Relaxed structures from a DFT study of the Σ43 (335)[1-10] symmetric tilt grain boundary in fluorite CoSi2

They can include metastable forms and reference structures, such as a clean host or a free molecule. Learned potentials proposed many of the starting structures, and made any amorphous part.

The cleaved cell (60 Co and 120 Si atoms, net moment 2.6 μB), relaxed in r2SCAN:
180
Lattice="7.5173 0 0 -1.8793 12.3236 0 0 0 37.5074" pbc="T T F"
Si 0.917 1.132 6.571
Si 4.671 1.204 6.604
Co -0.962 11.214 6.701
Si 2.799 4.334 7.253
Si 6.556 4.323 7.257
Co 2.793 2.049 7.385
Co 6.553 2.032 7.391
Si 0.921 12.119 7.606
Si 4.677 12.109 7.62
Si 0.931 7.473 8.032
Si 4.668 7.484 8.019
Co 4.676 5.23 8.148
Co 0.92 5.215 8.162
Si 0.914 2.942 8.392
Si 4.676 2.961 8.405
Si -0.959 10.628 8.839
Si 2.803 10.631 8.757
Co -0.959 8.389 8.88
Co 2.799 8.396 8.914
Si 2.801 6.085 9.173
Si 6.554 6.084 9.167
Si 2.793 1.505 9.615
Si 6.557 1.495 9.624
Co 0.94 11.527 9.782
Co 4.663 11.512 9.798
Si 0.92 9.229 9.948
Si 4.677 9.216 9.976
Si 0.921 4.661 10.389
Si 4.675 4.664 10.371
Co 0.918 2.354 10.622
Co 4.675 2.366 10.625
Si 0.922 0.061 10.783
Si 4.68 0.076 10.785
Si -0.97 7.81 11.123
Si 2.799 7.811 11.143
Co 2.815 5.521 11.414
Co 6.538 5.518 11.398
Si 2.796 3.229 11.647
Si 6.559 3.23 11.644
Si 0.915 10.974 12.012
Si 4.673 10.95 12.021
Co 4.679 8.641 12.206
Co 0.906 8.678 12.161
Si 0.91 6.394 12.347
Si 4.685 6.354 12.464
Si 0.913 1.814 12.86
Si 4.671 1.821 12.861
Co -0.969 11.832 13.017
Co 2.798 11.848 13.011
Si 2.791 9.541 13.142
Si -0.965 9.527 13.181
Si 2.842 4.941 13.619
Si 6.546 4.955 13.617
Co 2.797 2.668 13.924
Co 6.548 2.672 13.921
Si 2.79 0.381 14.043
Si 6.554 0.382 14.048
Si 0.914 8.115 14.352
Si 4.683 8.082 14.408
Co 0.96 5.807 14.551
Co 4.689 5.744 14.811
Si 0.913 3.513 14.877
Si 4.671 3.478 14.951
Si -0.972 11.316 15.207
Si 2.789 11.353 15.203
Co -0.952 8.965 15.446
Co 2.787 9.038 15.381
Si 2.765 6.768 15.534
Si -0.896 6.663 15.555
Si 6.52 2.191 16.143
Si 2.753 2.206 16.163
Si 0.906 9.924 16.247
Si 4.666 9.881 16.268
Co 0.895 12.186 16.327
Co 4.68 12.155 16.337
Si 1.054 5.205 16.708
Si 4.031 5.13 16.941
Si 4.675 0.748 17.163
Si 0.907 0.782 17.179
Co 4.627 2.998 17.348
Co 0.795 3.062 17.323
Co 6.263 5.177 17.364
Si 2.739 8.967 17.603
Si -1.004 8.945 17.669
Co 2.513 6.655 17.803
Si 0.228 6.731 18.265
Si 4.892 6.74 18.427
Co 2.817 1.18 18.506
Co 6.559 1.213 18.506
Si 0.948 11.055 18.471
Si 4.712 11.101 18.487
Si 2.777 3.438 18.847
Si 6.567 3.487 18.919
Co 2.844 10.231 19.521
Co -0.933 10.277 19.553
Si 0.954 0.243 19.73
Si 4.711 0.214 19.725
Si 2.885 7.944 19.707
Si -0.932 8.07 19.849
Si 1.009 4.774 20.272
Si 4.797 4.879 20.372
Co 0.97 6.998 20.403
Co 4.759 7.114 20.62
Si 0.989 9.432 20.642
Si 4.694 9.477 20.688
Si 2.851 1.66 20.84
Si 6.603 1.65 20.856
Co 2.911 3.954 21.104
Co 6.652 3.928 21.167
Si 2.843 6.22 21.549
Si -0.877 6.198 21.583
Si -0.911 10.865 21.821
Si 2.846 10.854 21.809
Co 0.976 0.837 21.913
Co 4.723 0.822 21.901
Si 1.017 3.096 22.236
Si 4.753 3.081 22.236
Si 0.98 7.678 22.687
Si 4.737 7.714 22.798
Co 0.966 9.981 22.82
Co 4.728 10.016 22.862
Si 0.969 12.291 22.982
Si 4.732 12.315 22.978
Si 2.875 4.5 23.441
Si 6.638 4.499 23.469
Co -0.882 6.816 23.729
Co 2.842 6.805 23.708
Si 2.842 9.115 23.847
Si -0.902 9.129 23.88
Si 0.984 1.351 24.204
Si 4.738 1.352 24.192
Co 1.003 3.649 24.472
Co 4.75 3.649 24.465
Si 0.986 5.939 24.713
Si 4.736 5.945 24.701
Si 0.972 10.531 25.061
Si 4.747 10.541 25.095
Co 2.867 0.494 25.222
Co 6.614 0.504 25.228
Si 2.874 2.774 25.468
Si 6.63 2.782 25.466
Si -0.891 7.401 25.937
Si 2.864 7.384 25.916
Co -0.898 9.692 26.115
Co 2.857 9.67 26.056
Si -0.895 11.991 26.28
Si 2.862 11.987 26.277
Si 0.998 4.216 26.708
Si 4.752 4.217 26.701
Co 0.99 6.517 26.939
Co 4.741 6.518 26.932
Si 0.972 8.82 27.123
Si 4.749 8.82 27.122
Si 2.876 1.038 27.459
Si 6.613 1.04 27.461
Co 2.881 3.333 27.723
Co 6.63 3.336 27.721
Si 2.867 5.651 27.911
Si 6.623 5.659 27.897
Si 2.86 10.215 28.171
Si -0.894 10.25 28.337
Co 0.985 0.247 28.529
Co 4.745 0.206 28.563
Si 4.755 2.441 28.676
Si 0.997 2.462 28.697
Si 0.997 7.126 29.144
Si 4.726 7.125 29.14
Co 1.007 9.412 29.379
Co 4.718 9.412 29.376
Si 0.915 11.719 29.492
Si 4.815 11.716 29.489
Si 6.629 4.001 29.84
Si 2.868 3.983 29.851
Co -0.899 6.222 30.126
Co 2.861 6.192 30.161
Si -0.896 8.494 30.206
Si 2.865 8.43 30.373
Co 2.864 10.772 30.375
Si 0.971 5.312 30.936
Si 4.751 5.311 30.936
